Relaxed crystal structures

Cu6Zn9Te2 (P-4m2), relaxed in r2SCAN+rVV10:
{"group": "P-4m2", "cell": {"a": 3.955, "c": 17.186}, "sites": [["Zn", "1a", 0, 0, 0], ["Te", "2g", 0, 0.5, 0.103], ["Zn", "2e", 0, 0, 0.2272], ["Zn", "2f", 0.5, 0.5, 0.2204], ["Cu", "2g", 0, 0.5, 0.32], ["Cu", "2g", 0, 0.5, 0.6866], ["Zn", "2e", 0, 0, 0.4099], ["Zn", "2f", 0.5, 0.5, 0.4095], ["Cu", "2g", 0, 0.5, 0.4999]]}

Pd4Hg5Te (P-4m2), relaxed in r2SCAN+rVV10:
{"group": "P-4m2", "cell": {"a": 4.546, "c": 9.786}, "sites": [["Te", "1a", 0, 0, 0], ["Hg", "1b", 0.5, 0.5, 0], ["Pd", "2g", 0, 0.5, 0.166], ["Hg", "2e", 0, 0, 0.3289], ["Hg", "2f", 0.5, 0.5, 0.3249], ["Pd", "2g", 0, 0.5, 0.4899]]}

Pd4Hg3Te2 (P-4m2), relaxed in r2SCAN+rVV10:
{"group": "P-4m2", "cell": {"a": 4.196, "c": 11.518}, "sites": [["Hg", "1a", 0, 0, 0], ["Te", "2g", 0, 0.5, 0.186], ["Pd", "2e", 0, 0, 0.3341], ["Pd", "2f", 0.5, 0.5, 0.3245], ["Hg", "2g", 0, 0.5, 0.5049]]}

Pd4Hg4CdTe (P-4m2), relaxed in r2SCAN+rVV10:
{"group": "P-4m2", "cell": {"a": 4.502, "c": 9.889}, "sites": [["Te", "1a", 0, 0, 0], ["Cd", "1b", 0.5, 0.5, 0], ["Pd", "2g", 0, 0.5, 0.1621], ["Hg", "2e", 0, 0, 0.3282], ["Hg", "2f", 0.5, 0.5, 0.3228], ["Pd", "2g", 0, 0.5, 0.4906]]}

Pd2Hg3 (P4/nmm), relaxed in r2SCAN+rVV10:
{"group": "P4/nmm", "origin": 2, "cell": {"a": 4.476, "c": 9.903}, "sites": [["Pd", "2c", 0.25, 0.25, 0.1646], ["Pd", "2c", 0.25, 0.25, 0.4909], ["Hg", "2a", 0.75, 0.25, 0], ["Hg", "4f", 0.75, 0.25, 0.3234]]}

Pd3Hg5Te (P-4m2), relaxed in r2SCAN+rVV10:
{"group": "P-4m2", "cell": {"a": 4.649, "c": 18.477}, "sites": [["Pd", "1a", 0, 0, 0], ["Pd", "2e", 0, 0, 0.1718], ["Pd", "2e", 0, 0, 0.3369], ["Pd", "1d", 0, 0, 0.5], ["Te", "2g", 0, 0.5, 0.0846], ["Hg", "2g", 0, 0.5, 0.9096], ["Hg", "2g", 0, 0.5, 0.2558], ["Hg", "2g", 0, 0.5, 0.746], ["Hg", "2g", 0, 0.5, 0.4188], ["Hg", "2g", 0, 0.5, 0.582]]}

Pd3Hg5Te (I-4m2), relaxed in r2SCAN+rVV10:
{"group": "I-4m2", "cell": {"a": 4.578, "c": 18.952}, "sites": [["Te", "2a", 0, 0, 0], ["Hg", "2b", 0, 0, 0.5], ["Pd", "4f", 0, 0.5, 0.0866], ["Pd", "2c", 0, 0.5, 0.25], ["Hg", "4e", 0, 0, 0.1702], ["Hg", "4e", 0, 0, 0.3334]]}

Pd3Hg5Te (P-4m2), relaxed in r2SCAN+rVV10:
{"group": "P-4m2", "cell": {"a": 4.583, "c": 37.86}, "sites": [["Te", "1a", 0, 0, 0], ["Hg", "1b", 0.5, 0.5, 0], ["Pd", "2g", 0, 0.5, 0.0433], ["Pd", "2g", 0, 0.5, 0.1251], ["Pd", "2g", 0, 0.5, 0.2066], ["Hg", "2e", 0, 0, 0.085], ["Hg", "2f", 0.5, 0.5, 0.0832], ["Hg", "2e", 0, 0, 0.1668], ["Hg", "2f", 0.5, 0.5, 0.165], ["Te", "2f", 0.5, 0.5, 0.2504], ["Hg", "2e", 0, 0, 0.2496], ["Pd", "2g", 0, 0.5, 0.7065], ["Pd", "2g", 0, 0.5, 0.625], ["Pd", "2g", 0, 0.5, 0.5435], ["Hg", "2f", 0.5, 0.5, 0.3346], ["Hg", "2e", 0, 0, 0.3335], ["Hg", "2f", 0.5, 0.5, 0.4154], ["Hg", "2e", 0, 0, 0.4164], ["Te", "1c", 0.5, 0.5, 0.5], ["Hg", "1d", 0, 0, 0.5]]}

Pd2PtHg5Te (P-4m2), relaxed in r2SCAN+rVV10:
{"group": "P-4m2", "cell": {"a": 4.586, "c": 18.912}, "sites": [["Te", "1a", 0, 0, 0], ["Hg", "1b", 0.5, 0.5, 0], ["Pt", "2g", 0, 0.5, 0.0856], ["Pd", "2g", 0, 0.5, 0.25], ["Pd", "2g", 0, 0.5, 0.4137], ["Hg", "2e", 0, 0, 0.1705], ["Hg", "2f", 0.5, 0.5, 0.1671], ["Hg", "2e", 0, 0, 0.3336], ["Hg", "2f", 0.5, 0.5, 0.3301], ["Te", "1c", 0.5, 0.5, 0.5], ["Hg", "1d", 0, 0, 0.5]]}

Pd5Hg8Te2 (P-4m2), relaxed in r2SCAN+rVV10:
{"group": "P-4m2", "cell": {"a": 4.563, "c": 31.9}, "sites": [["Te", "1a", 0, 0, 0], ["Hg", "1b", 0.5, 0.5, 0], ["Pd", "2g", 0, 0.5, 0.0514], ["Pd", "2g", 0, 0.5, 0.1503], ["Hg", "2e", 0, 0, 0.1027], ["Hg", "2f", 0.5, 0.5, 0.0992], ["Te", "2f", 0.5, 0.5, 0.202], ["Hg", "2e", 0, 0, 0.2021], ["Pd", "2g", 0, 0.5, 0.7466], ["Pd", "2g", 0, 0.5, 0.6491], ["Pd", "2g", 0, 0.5, 0.5517], ["Hg", "2f", 0.5, 0.5, 0.3031], ["Hg", "2e", 0, 0, 0.3009], ["Hg", "2f", 0.5, 0.5, 0.4006], ["Hg", "2e", 0, 0, 0.3986], ["Te", "1d", 0, 0, 0.5], ["Hg", "1c", 0.5, 0.5, 0.5]]}

Pd6AuHg9Te2 (P-4m2), relaxed in r2SCAN+rVV10:
{"group": "P-4m2", "cell": {"a": 4.555, "c": 18.915}, "sites": [["Te", "1a", 0, 0, 0], ["Au", "1b", 0.5, 0.5, 0], ["Pd", "2g", 0, 0.5, 0.0836], ["Pd", "2g", 0, 0.5, 0.2478], ["Pd", "2g", 0, 0.5, 0.4128], ["Hg", "2e", 0, 0, 0.1682], ["Hg", "2f", 0.5, 0.5, 0.1629], ["Hg", "2e", 0, 0, 0.3323], ["Hg", "2f", 0.5, 0.5, 0.3286], ["Te", "1c", 0.5, 0.5, 0.5], ["Hg", "1d", 0, 0, 0.5]]}

Pd6Hg9ZnTe2 (P-4m2), relaxed in r2SCAN+rVV10:
{"group": "P-4m2", "cell": {"a": 4.532, "c": 18.917}, "sites": [["Te", "1a", 0, 0, 0], ["Zn", "1b", 0.5, 0.5, 0], ["Pd", "2g", 0, 0.5, 0.0777], ["Pd", "2g", 0, 0.5, 0.2466], ["Pd", "2g", 0, 0.5, 0.4125], ["Hg", "2e", 0, 0, 0.167], ["Hg", "2f", 0.5, 0.5, 0.16], ["Hg", "2e", 0, 0, 0.3316], ["Hg", "2f", 0.5, 0.5, 0.3273], ["Te", "1c", 0.5, 0.5, 0.5], ["Hg", "1d", 0, 0, 0.5]]}

Pd3Hg5Te (Ima2), relaxed in r2SCAN+rVV10:
{"group": "Ima2", "cell": {"a": 17.779, "b": 6.565, "c": 6.615}, "sites": [["Te", "4b", 0.25, 0.1522, 0.665], ["Hg", "4b", 0.25, 0.8343, 0.3466], ["Hg", "8c", 0.4111, 0.7408, 0.7696], ["Hg", "8c", 0.4208, 0.2505, 0.2591], ["Pd", "8c", 0.3297, 0.0142, 0.0067], ["Pd", "4a", 0, 0, 0.0102]]}

Pd3Hg5Te (Pnma), relaxed in r2SCAN+rVV10:
{"group": "Pnma", "cell": {"a": 6.631, "b": 17.764, "c": 6.555}, "sites": [["Te", "4c", 0.6546, 0.25, 0.1511], ["Hg", "4c", 0.3361, 0.25, 0.8342], ["Hg", "8d", 0.7612, 0.411, 0.7401], ["Hg", "8d", 0.2544, 0.4208, 0.2457], ["Pd", "8d", 0.9966, 0.3297, 0.0152], ["Pd", "4a", 0, 0, 0]]}
